Relaxed point defects in Ga3In8AlAs12 (I-4)

Each is one defect in a periodic cell, named by the atoms that it adds and removes. Nearby atoms may have rearranged, and its site needn't be the most stable one. Unless it was free, the lattice is the bulk crystal's, which may come from another functional.

One As vacancy (Al4As47Ga12In32, charge +3), relaxed in r2SCAN:
95
Lattice="0 11.9285 0 11.9285 5.9643 0 2.9821 -2.9821 -17.8393" pbc="T T T"
As 4.351 -1.542 -16.472
As 7.623 1.441 -16.437
As 4.292 4.478 -16.416
As 10.291 4.476 -16.405
As 7.591 7.446 -16.407
As 13.537 7.48 -16.424
As 10.286 10.447 -16.4
As 13.562 13.394 -16.407
Ga 2.646 -0.325 -15.293
In 6.274 3.297 -15.244
In 11.914 2.954 -14.98
Ga 8.966 5.987 -14.976
In 5.944 8.908 -14.957
Ga 2.991 5.985 -14.949
In 11.883 8.936 -14.944
Ga 8.975 11.939 -14.942
As 13.445 4.554 -13.475
As 4.414 7.352 -13.502
As 10.348 7.386 -13.501
As 13.473 10.526 -13.539
As 7.474 10.554 -13.545
As 10.398 13.312 -13.501
As 7.572 4.617 -13.445
In 9.01 2.979 -11.962
In 2.981 8.914 -11.974
In 5.97 6.007 -11.893
In 11.873 5.991 -11.916
In 8.924 8.963 -11.949
In 11.924 11.928 -11.879
In 2.718 3.301 -11.625
In 6.255 11.692 -11.581
As 10.514 4.398 -10.352
As 10.493 10.35 -10.358
As 13.362 13.509 -10.361
As 7.441 1.645 -10.318
As 4.6 4.431 -10.305
As 13.321 7.492 -10.318
As 7.389 7.56 -10.346
As 4.48 10.327 -10.325
Al 5.962 2.973 -8.85
In 2.975 6.006 -8.853
In 8.947 5.97 -8.902
Al 5.962 8.934 -8.887
Al 11.894 8.946 -8.891
In 8.99 11.933 -8.853
Al 11.942 14.919 -8.919
In 2.991 0.014 -8.833
As 1.397 4.398 -7.483
As 7.377 4.412 -7.468
As 10.52 7.513 -7.459
As 1.398 10.366 -7.465
As 7.363 10.376 -7.478
As 10.555 13.509 -7.46
As 4.571 1.559 -7.435
As 4.573 7.531 -7.438
In 2.968 2.989 -5.92
In 5.974 5.952 -5.86
In 11.923 5.953 -5.865
In 8.933 8.942 -5.934
In 2.978 8.956 -5.916
In 5.979 11.915 -5.851
In 11.932 11.915 -5.875
In 8.948 14.91 -5.927
As 1.589 7.386 -4.35
As 10.336 10.49 -4.352
As 1.584 1.422 -4.344
As 4.382 4.526 -4.341
As 10.34 4.524 -4.337
As 7.548 7.395 -4.337
As 4.384 10.493 -4.332
As 7.558 13.36 -4.337
In 5.962 2.971 -2.913
Ga 2.99 5.965 -2.917
Ga 8.943 5.96 -2.91
In 5.966 8.941 -2.906
In 11.91 8.925 -2.932
Ga 2.988 11.929 -2.908
Ga 8.95 11.92 -2.908
In 11.916 14.88 -2.929
As 1.492 4.606 -1.496
As 7.467 4.603 -1.468
As 4.466 7.305 -1.46
As 10.426 7.3 -1.462
As 1.491 10.556 -1.495
As 7.45 10.593 -1.461
As 4.47 13.267 -1.455
As 10.426 13.264 -1.453
In 2.967 2.991 -0.072
Ga 0.016 5.938 -0.069
Ga 5.987 5.967 -0.051
In 8.913 8.931 -0.058
In 2.983 8.96 -0.051
Ga 11.908 17.833 -0.068
Ga 5.959 11.929 -0.009
In 8.939 14.9 -0.024

One As vacancy (Al4As47Ga12In32, charge -3), relaxed in r2SCAN:
95
Lattice="0 11.9285 0 11.9285 5.9643 0 2.9821 -2.9821 -17.8393" pbc="T T T"
In 5.967 -0.041 -17.797
Ga 8.961 2.979 -17.835
In 11.926 5.954 -17.823
Ga 8.942 8.938 -17.823
Ga 3.022 8.974 -17.757
Ga 14.891 8.971 -17.804
In 11.928 11.935 -17.8
In 5.946 5.893 -17.722
As 7.631 1.475 -16.427
As 10.304 4.469 -16.368
As 7.588 7.461 -16.353
As 13.538 7.458 -16.42
As 10.293 10.431 -16.367
As 4.267 -1.37 -16.288
As 4.384 4.333 -16.262
As 13.585 13.388 -16.344
In 11.98 3.009 -14.871
Ga 2.999 5.879 -14.903
Ga 8.92 5.939 -14.901
In 11.95 8.938 -14.935
In 5.94 9.019 -14.925
Ga 8.921 11.921 -14.947
Ga 3.221 0.529 -14.699
In 5.774 2.418 -14.69
As 7.437 4.45 -13.595
As 13.551 4.693 -13.551
As 4.411 7.362 -13.493
As 10.343 7.382 -13.478
As 10.416 13.284 -13.489
As 13.62 10.342 -13.427
As 7.368 10.708 -13.442
In 5.698 0.633 -12.16
In 3.217 2.368 -12.163
In 8.937 2.995 -11.989
In 2.987 9.028 -11.983
In 8.847 9.019 -12.01
In 5.955 5.871 -11.944
In 11.937 5.953 -11.902
In 12.012 11.84 -11.942
As 4.474 4.262 -10.469
As 4.627 10.503 -10.515
As 10.496 4.376 -10.37
As 7.35 7.534 -10.407
As 10.492 10.338 -10.383
As 13.368 13.511 -10.399
As 7.408 1.615 -10.343
As 13.315 7.548 -10.337
In 2.983 -0.025 -8.989
Al 5.967 3.031 -8.95
In 3.01 5.914 -9.014
In 8.937 5.984 -8.958
Al 5.928 9.003 -9.017
In 8.943 11.93 -8.958
Al 11.904 8.944 -8.921
Al 11.926 14.89 -8.946
As 4.553 7.535 -7.551
As 4.556 1.568 -7.512
As 1.399 4.414 -7.495
As 7.363 4.436 -7.478
As 10.5 7.532 -7.472
As 1.407 10.354 -7.507
As 7.355 10.363 -7.509
As 10.527 13.477 -7.484
In 2.981 2.974 -5.951
In 8.945 2.985 -5.954
In 2.977 8.921 -5.966
In 5.953 6.001 -5.905
In 11.944 5.966 -5.918
In 8.916 8.95 -5.931
In 5.955 11.941 -5.919
In 11.937 11.929 -5.879
As 4.377 4.545 -4.353
As 10.363 4.535 -4.368
As 4.373 10.491 -4.372
As 7.543 13.363 -4.353
As 1.583 1.424 -4.338
As 1.588 7.4 -4.327
As 7.534 7.401 -4.323
As 10.341 10.492 -4.338
In 5.964 2.99 -2.895
Ga 2.976 5.953 -2.868
Ga 8.973 5.959 -2.903
In 11.931 8.944 -2.873
In 5.941 8.96 -2.887
Ga 2.978 11.895 -2.883
Ga 8.948 11.937 -2.888
In 11.937 14.935 -2.88
As 7.487 4.616 -1.457
As 4.466 13.264 -1.46
As 1.496 4.61 -1.419
As 4.461 7.32 -1.428
As 10.44 7.293 -1.429
As 1.518 10.557 -1.386
As 7.457 10.58 -1.449
As 10.431 13.302 -1.447

One As vacancy (Al4As47Ga12In32, charge +1), relaxed in r2SCAN:
95
Lattice="0 11.9285 0 11.9285 5.9643 0 2.9821 -2.9821 -17.8393" pbc="T T T"
Ga 8.892 2.998 -17.797
In 5.975 5.918 -17.787
Ga 8.945 8.942 -17.824
In 11.906 11.918 -17.832
As 4.349 -1.549 -16.448
As 10.281 4.471 -16.364
As 7.585 7.457 -16.368
As 13.517 7.472 -16.407
As 10.284 10.436 -16.363
As 13.56 13.376 -16.376
As 7.531 1.486 -16.308
As 4.341 4.395 -16.318
Ga 2.658 -0.312 -15.253
In 11.896 2.924 -14.94
Ga 2.978 5.918 -14.929
Ga 8.928 5.965 -14.937
In 5.956 8.94 -14.889
In 11.907 8.952 -14.878
Ga 8.919 11.915 -14.927
In 5.915 2.926 -14.72
As 13.425 4.549 -13.466
As 4.413 7.333 -13.488
As 10.298 7.407 -13.467
As 13.617 10.392 -13.452
As 7.361 10.678 -13.471
As 10.414 13.254 -13.471
As 7.548 4.561 -13.429
In 5.734 0.408 -12.075
In 3.365 2.776 -12.09
In 8.854 9.051 -11.954
In 9.02 2.97 -11.923
In 5.991 5.981 -11.86
In 11.905 6.047 -11.889
In 3.023 8.95 -11.947
In 12.022 11.857 -11.897
As 13.47 7.581 -10.454
As 4.561 10.488 -10.472
As 7.386 1.609 -10.381
As 4.574 4.379 -10.356
As 10.539 4.418 -10.352
As 10.514 10.35 -10.377
As 13.369 13.519 -10.373
As 7.392 7.586 -10.347
Al 5.957 9.033 -8.977
Al 11.99 8.956 -8.98
In 2.973 0 -8.925
Al 6.001 3.008 -8.903
In 2.981 5.963 -8.933
In 8.961 5.989 -8.913
In 8.934 11.924 -8.945
Al 11.941 14.917 -8.919
As 4.577 1.563 -7.486
As 1.416 4.402 -7.488
As 7.389 4.432 -7.466
As 10.585 7.534 -7.511
As 4.566 7.568 -7.538
As 1.407 10.372 -7.474
As 7.367 10.383 -7.483
As 10.514 13.493 -7.503
In 8.968 8.943 -5.97
In 2.996 2.972 -5.937
In 5.96 6.002 -5.912
In 11.93 5.964 -5.873
In 2.994 8.948 -5.943
In 5.969 11.943 -5.876
In 11.919 11.923 -5.91
In 8.954 14.913 -5.932
As 4.386 4.551 -4.361
As 1.581 7.391 -4.366
As 7.556 7.405 -4.355
As 10.346 10.491 -4.352
As 1.598 1.418 -4.328
As 10.337 4.532 -4.326
As 4.386 10.499 -4.337
As 7.555 13.369 -4.328
In 5.956 2.991 -2.903
Ga 2.976 5.966 -2.912
Ga 8.911 5.955 -2.887
In 5.97 8.948 -2.906
In 11.92 8.926 -2.912
Ga 2.984 11.908 -2.871
Ga 8.956 11.924 -2.897
In 11.925 14.889 -2.913
As 1.494 4.605 -1.468
As 4.46 7.312 -1.45
As 7.421 4.617 -1.407
As 10.421 7.289 -1.449
As 1.506 10.52 -1.432
As 7.458 10.586 -1.446
As 4.47 13.276 -1.435
As 10.431 13.27 -1.43
In 2.986 3.002 -0.012
Ga 0.023 5.95 -0.012
In 8.907 8.912 -0.026
Ga 11.906 17.822 -0.034

One As vacancy (Al4As47Ga12In32, charge -1), relaxed in r2SCAN:
95
Lattice="0 11.9285 0 11.9285 5.9643 0 2.9821 -2.9821 -17.8393" pbc="T T T"
Ga 8.917 2.982 -17.791
In 5.963 5.928 -17.776
In 11.922 5.944 -17.826
Ga 2.981 8.897 -17.837
Ga 8.957 8.924 -17.792
In 11.898 11.931 -17.788
As 4.354 -1.508 -16.456
As 7.57 1.45 -16.381
As 4.31 4.421 -16.368
As 10.293 4.477 -16.355
As 13.531 7.492 -16.438
As 7.577 7.45 -16.341
As 10.287 10.429 -16.321
As 13.573 13.385 -16.345
Ga 3.336 0.325 -15.106
In 5.473 2.423 -14.953
In 12.042 3.08 -14.903
Ga 2.986 5.896 -14.897
Ga 8.838 5.869 -14.902
In 11.934 8.91 -14.877
In 5.958 9.005 -14.904
Ga 8.927 11.952 -14.904
As 7.315 4.32 -13.609
As 13.675 4.806 -13.578
As 4.413 7.364 -13.489
As 10.261 7.358 -13.471
As 10.483 13.318 -13.5
As 13.675 10.307 -13.4
As 7.312 10.766 -13.418
In 8.941 2.974 -12.006
In 5.994 5.897 -11.959
In 2.986 9.027 -11.996
In 8.824 9.057 -11.985
In 5.587 0.456 -11.9
In 3.398 2.625 -11.898
In 11.963 6.01 -11.94
In 12.038 11.836 -11.936
As 10.52 4.397 -10.423
As 7.369 7.539 -10.401
As 13.385 7.566 -10.369
As 4.55 10.414 -10.392
As 10.503 10.35 -10.395
As 13.364 13.533 -10.411
As 7.407 1.616 -10.343
As 4.578 4.409 -10.322
In 2.976 5.986 -8.952
In 8.972 5.987 -8.968
Al 5.957 8.963 -8.964
Al 11.913 14.907 -8.959
In 2.948 -0.021 -8.913
Al 6.014 3.031 -8.891
Al 11.939 8.964 -8.945
In 8.944 11.923 -8.949
As 4.565 1.568 -7.498
As 1.404 4.422 -7.493
As 7.41 4.451 -7.461
As 4.56 7.539 -7.504
As 10.542 7.538 -7.497
As 1.374 10.349 -7.474
As 7.372 10.357 -7.499
As 10.527 13.483 -7.499
In 2.991 2.984 -5.947
In 5.964 5.987 -5.887
In 11.923 5.972 -5.887
In 2.976 8.935 -5.945
In 8.945 8.939 -5.941
In 5.957 11.929 -5.913
In 11.924 11.927 -5.887
In 8.967 14.915 -5.943
As 4.383 10.488 -4.358
As 7.549 13.357 -4.368
As 1.59 1.432 -4.34
As 4.383 4.539 -4.342
As 10.342 4.542 -4.337
As 1.581 7.39 -4.337
As 7.546 7.4 -4.325
As 10.342 10.489 -4.338
In 5.977 2.977 -2.91
Ga 2.971 5.952 -2.877
Ga 8.931 5.951 -2.872
In 11.93 8.938 -2.882
In 5.956 8.951 -2.885
Ga 2.984 11.903 -2.898
Ga 8.932 11.929 -2.902
In 11.927 14.917 -2.904
As 4.509 13.233 -1.474
As 10.389 13.316 -1.468
As 1.49 4.61 -1.427
As 7.439 4.611 -1.417
As 4.462 7.312 -1.432
As 10.428 7.289 -1.434
As 1.516 10.543 -1.433
As 7.462 10.577 -1.434
In 3.029 2.931 -0.046
Ga 11.875 11.974 -0.032

One As vacancy (Al4As47Ga12In32, charge +2, atomic moments summing to 0.4 μB), relaxed in r2SCAN:
95
Lattice="0 11.9285 0 11.9285 5.9643 0 2.9821 -2.9821 -17.8393" pbc="T T T"
In 5.974 5.935 -17.83
As 4.355 -1.54 -16.457
As 7.585 1.459 -16.376
As 4.309 4.437 -16.368
As 10.29 4.473 -16.387
As 7.592 7.447 -16.394
As 13.532 7.477 -16.415
As 10.29 10.441 -16.392
As 13.562 13.393 -16.395
Ga 2.674 -0.299 -15.255
In 11.911 2.946 -14.959
In 6.067 3.074 -14.959
Ga 8.95 5.973 -14.964
Ga 2.986 5.963 -14.945
In 5.955 8.918 -14.933
In 11.889 8.939 -14.923
Ga 8.959 11.927 -14.943
As 13.44 4.554 -13.469
As 4.415 7.346 -13.495
As 10.326 7.392 -13.486
As 13.515 10.486 -13.515
As 7.446 10.589 -13.526
As 10.404 13.291 -13.488
As 7.561 4.591 -13.444
In 2.998 8.93 -11.959
In 6.002 0.07 -11.852
In 9.012 2.983 -11.947
In 5.988 5.997 -11.886
In 11.886 6.011 -11.906
In 8.896 9 -11.947
In 11.96 11.899 -11.885
In 2.987 3.076 -11.84
As 10.526 4.406 -10.352
As 13.375 7.526 -10.369
As 4.518 10.4 -10.396
As 10.501 10.35 -10.365
As 13.361 13.512 -10.367
As 7.42 1.639 -10.342
As 4.598 4.422 -10.319
As 7.392 7.572 -10.348
In 2.98 -0.001 -8.878
Al 5.98 2.991 -8.871
In 2.968 5.984 -8.891
In 8.952 5.976 -8.909
Al 5.965 8.983 -8.935
Al 11.934 8.956 -8.928
In 8.954 11.924 -8.902
Al 11.939 14.916 -8.919
As 4.569 1.559 -7.464
As 1.403 4.399 -7.48
As 7.382 4.423 -7.462
As 10.548 7.521 -7.484
As 4.569 7.55 -7.493
As 1.4 10.364 -7.466
As 7.363 10.379 -7.478
As 10.529 13.499 -7.483
In 2.981 2.979 -5.927
In 5.962 5.98 -5.886
In 11.925 5.958 -5.87
In 2.988 8.949 -5.93
In 8.951 8.941 -5.95
In 5.971 11.929 -5.864
In 11.922 11.924 -5.89
In 8.952 14.911 -5.926
As 4.383 4.538 -4.35
As 1.585 7.39 -4.356
As 10.342 10.49 -4.351
As 1.589 1.419 -4.337
As 10.34 4.528 -4.329
As 7.552 7.399 -4.346
As 4.386 10.493 -4.334
As 7.556 13.363 -4.333
In 5.961 2.983 -2.91
Ga 2.983 5.965 -2.912
Ga 8.929 5.957 -2.897
In 5.971 8.944 -2.902
In 11.92 8.93 -2.92
Ga 2.985 11.915 -2.892
Ga 8.954 11.921 -2.903
In 11.928 14.891 -2.916
As 1.497 4.606 -1.478
As 4.467 7.305 -1.454
As 10.427 7.297 -1.457
As 1.506 10.538 -1.453
As 7.459 10.588 -1.451
As 4.471 13.269 -1.451
As 7.446 4.609 -1.438
As 10.43 13.271 -1.447
In 2.985 2.992 -0.043
Ga 0.015 5.948 -0.044
Ga 5.952 5.972 -0.002
In 8.918 8.921 -0.038
Ga 5.962 11.926 -0.001
In 8.939 14.902 -0.011
Ga 11.911 17.836 -0.049

One As vacancy (Al4As47Ga12In32, charge -2, atomic moments summing to 0.6 μB), relaxed in r2SCAN:
95
Lattice="0 11.9285 0 11.9285 5.9643 0 2.9821 -2.9821 -17.8393" pbc="T T T"
Ga 8.939 2.981 -17.809
In 5.957 5.914 -17.758
In 11.93 5.949 -17.82
Ga 2.997 8.919 -17.813
Ga 8.954 8.93 -17.803
In 11.908 11.932 -17.79
As 4.316 -1.465 -16.405
As 7.585 1.479 -16.397
As 10.301 4.477 -16.36
As 13.548 7.469 -16.427
As 4.351 4.378 -16.328
As 7.586 7.452 -16.349
As 10.29 10.429 -16.334
As 13.575 13.385 -16.344
Ga 3.307 0.359 -14.934
In 12.002 3.038 -14.884
Ga 3.002 5.886 -14.914
Ga 8.889 5.913 -14.894
In 11.955 8.92 -14.905
In 5.947 9.006 -14.925
Ga 8.91 11.946 -14.931
In 5.577 2.42 -14.789
As 7.386 4.394 -13.61
As 13.604 4.74 -13.567
As 4.411 7.363 -13.496
As 10.3 7.391 -13.47
As 10.449 13.288 -13.493
As 13.671 10.315 -13.414
As 7.31 10.756 -13.439
In 5.579 0.52 -12
In 8.937 2.983 -12.006
In 5.995 5.9 -11.962
In 2.977 9.017 -11.994
In 8.82 9.059 -12.001
In 3.343 2.565 -11.946
In 11.946 5.988 -11.929
In 12.032 11.826 -11.943
As 7.393 1.612 -10.362
As 4.553 4.379 -10.366
As 10.509 4.386 -10.404
As 7.366 7.545 -10.401
As 10.495 10.345 -10.393
As 4.573 10.439 -10.44
As 13.361 13.518 -10.406
As 13.346 7.557 -10.35
In 2.988 5.966 -8.969
In 8.96 5.985 -8.967
Al 5.945 8.978 -8.982
In 8.934 11.929 -8.964
Al 11.916 14.899 -8.955
In 2.958 -0.027 -8.943
Al 6.001 3.029 -8.916
Al 11.919 8.958 -8.932
As 4.562 1.567 -7.509
As 1.404 4.418 -7.495
As 7.395 4.442 -7.469
As 4.56 7.54 -7.516
As 10.524 7.533 -7.484
As 1.386 10.348 -7.486
As 7.365 10.361 -7.505
As 10.52 13.479 -7.5
In 2.991 2.98 -5.95
In 5.963 5.99 -5.894
In 11.932 5.968 -5.896
In 2.977 8.931 -5.948
In 8.935 8.947 -5.938
In 5.958 11.936 -5.916
In 11.926 11.928 -5.89
In 8.962 14.916 -5.946
As 4.382 10.492 -4.364
As 7.549 13.36 -4.363
As 1.588 1.431 -4.341
As 4.383 4.541 -4.347
As 10.353 4.537 -4.347
As 1.582 7.39 -4.338
As 7.542 7.403 -4.328
As 10.345 10.49 -4.338
In 5.973 2.981 -2.903
Ga 2.973 5.953 -2.875
Ga 8.946 5.955 -2.888
In 11.933 8.94 -2.875
In 5.953 8.956 -2.886
Ga 2.982 11.902 -2.894
Ga 8.938 11.931 -2.897
In 11.933 14.919 -2.894
As 4.493 13.246 -1.468
As 10.403 13.31 -1.459
As 1.495 4.612 -1.425
As 7.462 4.613 -1.436
As 4.464 7.316 -1.434
As 10.432 7.288 -1.435
As 1.518 10.545 -1.421
As 7.464 10.578 -1.439
In 3.017 2.939 -0.009
Ga 11.889 11.968 -0.006

One As vacancy (Al4As47Ga12In32, charge -4, atomic moments summing to 0.6 μB), relaxed in r2SCAN:
95
Lattice="0 11.9285 0 11.9285 5.9643 0 2.9821 -2.9821 -17.8393" pbc="T T T"
In 5.971 -0.028 -17.772
Ga 8.952 2.965 -17.807
In 11.956 5.982 -17.786
Ga 8.942 8.942 -17.825
Ga 3.03 8.975 -17.779
Ga 14.886 8.97 -17.791
In 11.931 11.938 -17.803
In 5.943 5.916 -17.749
As 7.588 1.512 -16.372
As 10.309 4.477 -16.371
As 13.598 7.443 -16.356
As 7.6 7.452 -16.363
As 10.293 10.437 -16.375
As 13.569 13.421 -16.36
As 4.271 -1.393 -16.298
As 4.367 4.388 -16.299
In 11.964 3.016 -14.857
Ga 2.979 5.918 -14.929
Ga 8.941 5.95 -14.895
In 5.95 9.005 -14.936
In 11.973 8.96 -14.935
Ga 8.905 11.918 -14.947
Ga 3.329 0.48 -14.592
In 5.677 2.508 -14.625
As 7.446 4.484 -13.593
As 13.558 4.668 -13.536
As 4.408 7.365 -13.498
As 10.385 7.377 -13.482
As 10.373 13.307 -13.489
As 13.58 10.433 -13.439
As 7.406 10.648 -13.448
In 3.264 2.455 -12.286
In 5.602 0.479 -12.24
In 8.894 2.993 -11.977
In 2.98 9.004 -11.967
In 8.888 8.995 -12.012
In 5.956 5.885 -11.943
In 11.962 5.947 -11.891
In 11.969 11.88 -11.948
As 4.479 4.271 -10.47
As 4.617 10.438 -10.466
As 7.346 1.557 -10.399
As 10.492 4.368 -10.371
As 7.363 7.535 -10.401
As 13.36 7.584 -10.383
As 10.498 10.338 -10.374
As 13.354 13.504 -10.38
In 2.983 -0.013 -9.01
Al 5.97 3.007 -8.976
In 3.014 5.909 -9.013
In 8.936 5.973 -8.958
Al 5.932 8.971 -8.985
In 8.923 11.942 -8.982
Al 11.924 8.927 -8.936
Al 11.923 14.895 -8.936
As 4.558 1.563 -7.514
As 1.402 4.406 -7.498
As 7.361 4.414 -7.488
As 4.556 7.512 -7.524
As 10.503 7.528 -7.48
As 1.41 10.366 -7.509
As 7.363 10.359 -7.507
As 10.521 13.472 -7.487
In 2.985 2.974 -5.957
In 8.947 2.984 -5.954
In 2.981 8.928 -5.966
In 5.956 5.975 -5.896
In 11.941 5.966 -5.916
In 8.924 8.949 -5.933
In 5.956 11.934 -5.923
In 11.937 11.924 -5.89
As 10.361 4.535 -4.364
As 4.38 10.491 -4.366
As 7.54 13.361 -4.356
As 1.581 1.433 -4.344
As 4.376 4.532 -4.341
As 1.591 7.392 -4.337
As 7.536 7.397 -4.328
As 10.343 10.494 -4.338
In 5.967 2.984 -2.885
Ga 2.977 5.954 -2.863
Ga 8.971 5.965 -2.896
In 11.933 8.949 -2.868
In 5.949 8.953 -2.878
Ga 2.978 11.908 -2.892
Ga 8.942 11.937 -2.889
In 11.939 14.922 -2.887
As 7.483 4.62 -1.453
As 4.46 13.272 -1.453
As 1.497 4.614 -1.412
As 4.465 7.314 -1.422
As 10.436 7.307 -1.427
As 1.515 10.563 -1.419
As 7.465 10.579 -1.44
As 10.428 13.295 -1.448

One Ga vacancy (Al4As48Ga11In32, charge -3), loosely relaxed in r2SCAN:
95
Lattice="0 11.9285 0 11.9285 5.9643 0 2.9821 -2.9821 -17.8393" pbc="T T T"
Ga 8.944 2.988 -17.791
In 5.959 5.956 -17.805
Ga 8.945 8.949 -17.833
Ga 14.822 8.901 -17.769
Ga 3.07 8.999 -17.768
In 11.935 11.944 -17.802
In 5.879 -0.076 -17.736
In 12.014 6.047 -17.735
As 7.57 1.486 -16.377
As 4.327 4.461 -16.382
As 10.325 4.486 -16.376
As 7.595 7.458 -16.377
As 10.297 10.439 -16.378
As 13.57 13.437 -16.378
As 4.145 -1.343 -16.228
As 13.748 7.319 -16.229
In 12.006 8.881 -15.029
In 5.887 9.017 -15.031
Ga 2.986 5.967 -14.939
Ga 8.962 5.969 -14.939
Ga 8.93 11.929 -14.939
In 5.885 2.909 -14.844
In 12.009 3.057 -14.839
As 4.232 1.22 -13.687
As 13.663 4.741 -13.677
As 7.505 4.563 -13.509
As 4.411 7.387 -13.501
As 10.408 7.357 -13.501
As 7.486 10.538 -13.502
As 13.485 10.512 -13.504
As 10.385 13.333 -13.505
In 3.067 2.902 -12.057
In 5.878 0.097 -12
In 8.944 2.985 -11.967
In 12.012 5.864 -11.996
In 8.947 8.948 -12.012
In 2.896 9.022 -12.048
In 5.954 5.974 -11.93
In 11.937 11.916 -11.93
As 7.375 1.575 -10.376
As 4.537 4.371 -10.385
As 10.516 4.388 -10.371
As 13.35 7.544 -10.409
As 7.391 7.554 -10.378
As 4.545 10.348 -10.406
As 10.504 10.338 -10.375
As 13.352 13.518 -10.38
In 2.982 -0.001 -8.978
In 2.983 5.962 -8.958
Al 11.943 8.931 -8.951
Al 5.952 8.959 -8.952
Al 5.968 2.99 -8.935
In 8.953 5.97 -8.948
In 8.941 11.926 -8.95
Al 11.923 14.901 -8.93
As 4.558 1.557 -7.494
As 1.405 4.402 -7.492
As 7.371 4.411 -7.482
As 4.564 7.521 -7.493
As 10.531 7.526 -7.486
As 1.406 10.37 -7.492
As 7.364 10.366 -7.488
As 10.519 13.48 -7.479
In 2.984 2.978 -5.936
In 5.966 5.969 -5.879
In 11.937 5.965 -5.885
In 2.984 8.945 -5.939
In 8.95 8.95 -5.934
In 5.963 11.933 -5.891
In 11.931 11.92 -5.881
In 8.947 14.914 -5.929
As 1.582 1.437 -4.331
As 4.379 4.535 -4.336
As 10.346 4.54 -4.337
As 1.588 7.392 -4.338
As 7.554 7.399 -4.332
As 4.39 10.493 -4.34
As 10.345 10.496 -4.33
As 7.536 13.368 -4.336
In 5.957 2.988 -2.865
Ga 2.969 5.949 -2.861
Ga 8.963 5.981 -2.859
In 5.974 8.95 -2.868
Ga 2.989 11.924 -2.88
Ga 8.94 11.939 -2.877
In 11.932 14.913 -2.882
In 11.928 8.947 -2.848
As 1.495 4.618 -1.405
As 7.461 4.626 -1.428
As 4.469 7.312 -1.433
As 10.433 7.316 -1.402
As 1.507 10.574 -1.44
As 7.478 10.576 -1.425
As 4.451 13.288 -1.427
As 10.425 13.291 -1.441

One Ga vacancy (Al4As48Ga11In32, charge -2, atomic moments summing to 0.6 μB), relaxed in r2SCAN:
95
Lattice="0 11.9285 0 11.9285 5.9643 0 2.9821 -2.9821 -17.8393" pbc="T T T"
Ga 3.029 -2.947 -17.79
In 5.895 -0.047 -17.766
Ga 8.944 2.989 -17.79
In 5.955 5.961 -17.808
In 12.001 6.024 -17.762
Ga 8.944 8.95 -17.82
Ga 14.855 8.914 -17.788
In 11.937 11.936 -17.806
As 7.572 1.488 -16.376
As 4.338 4.46 -16.377
As 10.326 4.485 -16.376
As 7.583 7.466 -16.371
As 10.31 10.429 -16.37
As 13.555 13.436 -16.376
As 4.174 -1.37 -16.297
As 13.729 7.333 -16.292
In 12.014 8.879 -14.994
In 5.882 9.014 -14.988
Ga 2.984 5.968 -14.942
Ga 8.969 5.977 -14.936
Ga 8.929 11.923 -14.936
In 5.9 2.919 -14.825
In 11.995 3.048 -14.824
As 4.253 1.239 -13.685
As 13.646 4.722 -13.68
As 7.519 4.574 -13.51
As 4.392 7.391 -13.493
As 10.423 7.353 -13.497
As 7.475 10.545 -13.497
As 13.502 10.505 -13.498
As 10.376 13.323 -13.507
In 5.875 0.11 -11.981
In 3.092 2.903 -12.037
In 8.946 2.983 -11.961
In 12.019 5.854 -11.981
In 8.947 8.947 -12.001
In 2.869 9.023 -12.031
In 5.955 5.974 -11.926
In 11.94 11.918 -11.925
As 7.378 1.578 -10.367
As 4.541 4.383 -10.371
As 10.518 4.386 -10.367
As 13.358 7.544 -10.416
As 7.388 7.555 -10.375
As 4.538 10.349 -10.415
As 10.509 10.337 -10.375
As 13.351 13.507 -10.365
In 2.982 -0.001 -8.972
Al 5.947 8.965 -8.95
Al 5.969 2.991 -8.927
In 2.981 5.961 -8.94
In 8.956 5.968 -8.941
Al 11.946 8.925 -8.949
In 8.941 11.925 -8.942
Al 11.921 14.9 -8.922
As 4.559 1.555 -7.492
As 1.4 4.397 -7.488
As 7.372 4.413 -7.481
As 4.566 7.526 -7.492
As 10.534 7.525 -7.483
As 1.407 10.37 -7.491
As 7.362 10.367 -7.486
As 10.519 13.479 -7.474
In 2.984 2.978 -5.939
In 8.945 2.986 -5.929
In 5.964 5.97 -5.885
In 11.935 5.959 -5.884
In 2.984 8.946 -5.942
In 8.951 8.952 -5.936
In 5.961 11.933 -5.885
In 11.931 11.922 -5.882
As 1.583 1.435 -4.336
As 4.379 4.537 -4.341
As 10.342 4.539 -4.336
As 1.589 7.396 -4.343
As 7.55 7.399 -4.34
As 4.385 10.493 -4.339
As 10.346 10.498 -4.33
As 7.54 13.369 -4.333
In 5.955 2.992 -2.871
Ga 2.974 5.958 -2.875
Ga 8.95 5.976 -2.871
In 5.973 8.948 -2.874
In 11.929 8.946 -2.861
Ga 2.985 11.927 -2.882
Ga 8.941 11.937 -2.878
In 11.931 14.911 -2.889
As 1.499 4.626 -1.424
As 7.461 4.624 -1.426
As 4.467 7.313 -1.432
As 10.426 7.309 -1.422
As 1.502 10.576 -1.444
As 7.47 10.58 -1.426
As 4.457 13.283 -1.428
As 10.428 13.288 -1.445
